Relaxed surfaces of Mg9Ni7Sn8 (F-43m)

Miller indices refer to the conventional cell with roughly a = 12.3 Å. A slab's termination, or an adsorbate's site, needn't be the most stable one. Unless it was free, the lattice is the bulk crystal's, which may come from another functional.

A (111) slab (Mg9Ni7Sn8), relaxed in RPBE with the first 12 atoms held:
24
Lattice="8.8743 0 0 -4.4371 7.6853 0 0 0 19.8023" pbc="T T F"
Sn 2.459 1.42 6.01
Sn 6.415 1.42 6.01
Sn 4.437 4.846 6.01
Sn 0 5.124 6.024
Mg 0 0 6.882
Ni 4.437 0.01 6.875
Ni 2.228 3.837 6.875
Ni 6.647 3.837 6.875
Mg 4.437 2.562 7.843
Mg 0 2.791 7.869
Mg -2.02 6.29 7.869
Mg 2.02 6.29 7.869
Sn 4.437 0.033 9.662
Sn 2.247 3.826 9.662
Sn 6.627 3.826 9.662
Sn 0 0 9.886
Ni 0 2.562 10.448
Ni 4.437 2.562 10.443
Ni -2.218 6.404 10.448
Ni 2.218 6.404 10.448
Mg 0 5.124 11.167
Mg 2.26 1.305 11.265
Mg 6.615 1.305 11.265
Mg 4.437 5.076 11.265

A (111) slab (Mg9Ni7Sn8), relaxed in RPBE with the first 12 atoms held:
24
Lattice="8.8743 0 0 -4.4371 7.6853 0 0 0 19.8023" pbc="T T F"
Mg 2.251 1.3 6.066
Mg 6.623 1.3 6.066
Mg 4.437 5.086 6.066
Mg 0 5.124 6.182
Ni 0 2.559 6.874
Ni 4.437 2.562 6.867
Ni -2.221 6.406 6.874
Ni 2.221 6.406 6.874
Sn 0 0 7.504
Sn 4.437 0.046 7.687
Sn 2.258 3.82 7.687
Sn 6.616 3.82 7.687
Mg 4.437 2.562 9.408
Mg 0 2.31 9.54
Mg -2.436 6.53 9.54
Mg 2.436 6.53 9.54
Ni 4.437 0.009 10.33
Ni 2.226 3.838 10.33
Ni 6.648 3.838 10.33
Sn 0 5.124 10.676
Sn 2.52 1.455 11.391
Sn 6.354 1.455 11.391
Sn 4.437 4.775 11.391
Mg 0 0 11.965

A (111) slab with H added as an adsorbate (HMg9Ni7Sn8), relaxed in RPBE with the first 12 atoms held:
25
Lattice="8.8743 0 0 -4.4371 7.6853 0 0 0 19.8023" pbc="T T F"
Sn 2.459 1.42 6.01
Sn 6.415 1.42 6.01
Sn 4.437 4.846 6.01
Sn 0 5.124 6.024
Mg 0 0 6.882
Ni 4.437 0.01 6.875
Ni 2.228 3.837 6.875
Ni 6.647 3.837 6.875
Mg 4.437 2.562 7.843
Mg 0 2.791 7.869
Mg -2.02 6.29 7.869
Mg 2.02 6.29 7.869
Sn 4.422 0.049 9.59
Sn 2.254 3.822 9.618
Sn 6.606 3.832 9.59
Sn 8.841 0.019 9.944
Ni -0.021 2.566 10.424
Ni -2.246 6.42 10.415
Ni 2.205 6.421 10.424
Ni 4.418 2.573 10.562
Mg -0.021 5.136 11.081
Mg 2.284 1.324 11.251
Mg 6.528 1.355 11.285
Mg 4.433 5.045 11.251
H 4.794 2.356 12.071
